Relaxed surfaces of GaCr2O5 (Cmcm)

Miller indices refer to the conventional cell with roughly a = 3.7 Å, b = 9.6 Å, c = 9.6 Å. A slab's termination, or an adsorbate's site, needn't be the most stable one. Unless it was free, the lattice is the bulk crystal's, which may come from another functional.

A (110) slab with H added as an adsorbate (12 Cr, 6 Ga, 1 H and 30 O atoms, net moment 29 μB), relaxed in RPBE with the first 32 atoms held:
49
Lattice="5.2347 0 0 0 9.9777 0 0 0 23.3744" pbc="T T F"
O 1.234 5.711 5.954
O 1.234 9.256 5.954
O 1.955 2.494 6.338
Ga 2.227 7.483 6.529
Cr 2.649 0.629 6.567
Cr 2.649 4.36 6.567
O 3.566 6.112 6.74
O 3.566 8.855 6.74
O 4.453 1.111 6.981
O 4.453 3.878 6.981
Cr 0.008 5.588 7.351
Cr 0.008 9.379 7.351
Ga 0.419 2.494 7.593
O 0.819 7.483 7.835
O 1.523 0.596 8.071
O 1.523 4.393 8.071
O 5.002 5.651 9.362
O 5.002 9.316 9.362
O 0.453 2.494 9.623
Ga 0.88 7.483 9.785
Cr 1.353 0.581 9.964
Cr 1.353 4.407 9.964
O 2.163 6.109 10.272
O 2.163 8.857 10.272
O 3.036 1.121 10.603
O 3.036 3.868 10.603
Cr 3.847 5.57 10.91
Cr 3.847 9.396 10.91
Ga 4.319 2.494 11.09
O 4.746 7.483 11.252
O 0.198 0.662 11.512
O 0.198 4.327 11.512
O 3.648 5.57 12.793
O 3.672 9.423 12.851
O 4.339 2.461 13.063
Ga 4.751 7.498 13.275
Cr 5.218 0.597 13.452
Cr 5.14 4.403 13.527
O 0.708 6.097 13.869
O 0.762 8.849 13.868
O 1.562 3.878 14.09
O 1.694 1.114 14.307
Ga 2.902 2.537 14.321
Cr 2.502 5.627 14.278
Cr 2.508 9.294 14.329
O 3.263 7.45 14.562
O 3.926 4.215 14.91
O 4.062 0.667 15.163
H 4.558 0.564 15.991

A (110) slab with OH added as an adsorbate (12 Cr, 6 Ga, 1 H and 31 O atoms, net moment 25 μB), relaxed in RPBE with the first 32 atoms held:
50
Lattice="5.2347 0 0 0 9.9777 0 0 0 23.3744" pbc="T T F"
O 1.234 5.711 5.954
O 1.234 9.256 5.954
O 1.955 2.494 6.338
Ga 2.227 7.483 6.529
Cr 2.649 0.629 6.567
Cr 2.649 4.36 6.567
O 3.566 6.112 6.74
O 3.566 8.855 6.74
O 4.453 1.111 6.981
O 4.453 3.878 6.981
Cr 0.008 5.588 7.351
Cr 0.008 9.379 7.351
Ga 0.419 2.494 7.593
O 0.819 7.483 7.835
O 1.523 0.596 8.071
O 1.523 4.393 8.071
O 5.002 5.651 9.362
O 5.002 9.316 9.362
O 0.453 2.494 9.623
Ga 0.88 7.483 9.785
Cr 1.353 0.581 9.964
Cr 1.353 4.407 9.964
O 2.163 6.109 10.272
O 2.163 8.857 10.272
O 3.036 1.121 10.603
O 3.036 3.868 10.603
Cr 3.847 5.57 10.91
Cr 3.847 9.396 10.91
Ga 4.319 2.494 11.09
O 4.746 7.483 11.252
O 0.198 0.662 11.512
O 0.198 4.327 11.512
O 3.677 5.586 12.792
O 3.707 9.35 12.862
O 4.416 2.503 12.998
Ga 4.726 7.485 13.242
Cr 0.041 0.615 13.509
Cr 5.206 4.406 13.506
O 0.819 8.87 13.733
O 0.747 6.102 13.84
O 1.726 1.097 14.063
O 1.621 3.846 14.094
Ga 3.009 2.499 14.301
Cr 2.537 5.584 14.281
Cr 2.473 9.212 14.426
O 3.286 7.413 14.569
O 4.237 0.857 14.853
O 3.991 4.21 14.874
O 2.297 9.326 16.217
H 2.649 8.519 16.638

A (110) slab with OH added as an adsorbate (12 Cr, 6 Ga, 1 H and 31 O atoms, net moment 25 μB), relaxed in RPBE with the first 32 atoms held:
50
Lattice="5.2347 0 0 0 9.9777 0 0 0 23.3744" pbc="T T F"
O 1.234 5.711 5.954
O 1.234 9.256 5.954
O 1.955 2.494 6.338
Ga 2.227 7.483 6.529
Cr 2.649 0.629 6.567
Cr 2.649 4.36 6.567
O 3.566 6.112 6.74
O 3.566 8.855 6.74
O 4.453 1.111 6.981
O 4.453 3.878 6.981
Cr 0.008 5.588 7.351
Cr 0.008 9.379 7.351
Ga 0.419 2.494 7.593
O 0.819 7.483 7.835
O 1.523 0.596 8.071
O 1.523 4.393 8.071
O 5.002 5.651 9.362
O 5.002 9.316 9.362
O 0.453 2.494 9.623
Ga 0.88 7.483 9.785
Cr 1.353 0.581 9.964
Cr 1.353 4.407 9.964
O 2.163 6.109 10.272
O 2.163 8.857 10.272
O 3.036 1.121 10.603
O 3.036 3.868 10.603
Cr 3.847 5.57 10.91
Cr 3.847 9.396 10.91
Ga 4.319 2.494 11.09
O 4.746 7.483 11.252
O 0.198 0.662 11.512
O 0.198 4.327 11.512
O 3.618 9.518 12.746
O 4.371 2.475 13.017
O 3.683 5.467 12.982
Ga 4.765 7.439 13.229
Cr 5.145 0.607 13.507
Cr 0.017 4.267 13.493
O 0.677 8.867 13.816
O 1.841 3.916 14.044
O 0.704 6.081 13.956
O 1.56 1.159 14.125
Cr 2.468 9.395 14.193
O 3.134 7.555 14.251
Ga 3.009 2.468 14.413
Cr 2.424 5.757 14.385
O 3.927 0.68 14.877
O 4.418 3.57 15.278
H 4.107 4.228 15.926
O 2.67 5.617 15.947

A (110) slab (12 Cr, 6 Ga and 30 O atoms, net moment 30 μB), relaxed in RPBE with the first 32 atoms held:
48
Lattice="5.2347 0 0 0 9.9777 0 0 0 23.3744" pbc="T T F"
O 1.234 5.711 5.954
O 1.234 9.256 5.954
O 1.955 2.494 6.338
Ga 2.227 7.483 6.529
Cr 2.649 0.629 6.567
Cr 2.649 4.36 6.567
O 3.566 6.112 6.74
O 3.566 8.855 6.74
O 4.453 1.111 6.981
O 4.453 3.878 6.981
Cr 0.008 5.588 7.351
Cr 0.008 9.379 7.351
Ga 0.419 2.494 7.593
O 0.819 7.483 7.835
O 1.523 0.596 8.071
O 1.523 4.393 8.071
O 5.002 5.651 9.362
O 5.002 9.316 9.362
O 0.453 2.494 9.623
Ga 0.88 7.483 9.785
Cr 1.353 0.581 9.964
Cr 1.353 4.407 9.964
O 2.163 6.109 10.272
O 2.163 8.857 10.272
O 3.036 1.121 10.603
O 3.036 3.868 10.603
Cr 3.847 5.57 10.91
Cr 3.847 9.396 10.91
Ga 4.319 2.494 11.09
O 4.746 7.483 11.252
O 0.198 0.662 11.512
O 0.198 4.327 11.512
O 3.676 5.584 12.803
O 3.678 9.384 12.804
O 4.381 2.496 13.04
Ga 4.782 7.486 13.283
Cr 5.192 0.602 13.525
Cr 5.194 4.392 13.522
O 0.75 6.1 13.885
O 0.746 8.868 13.898
O 1.634 1.125 14.132
O 1.635 3.866 14.142
Ga 2.974 2.496 14.349
Cr 2.554 5.616 14.309
Cr 2.55 9.351 14.308
O 3.245 7.483 14.537
O 3.964 0.726 14.921
O 3.968 4.27 14.921
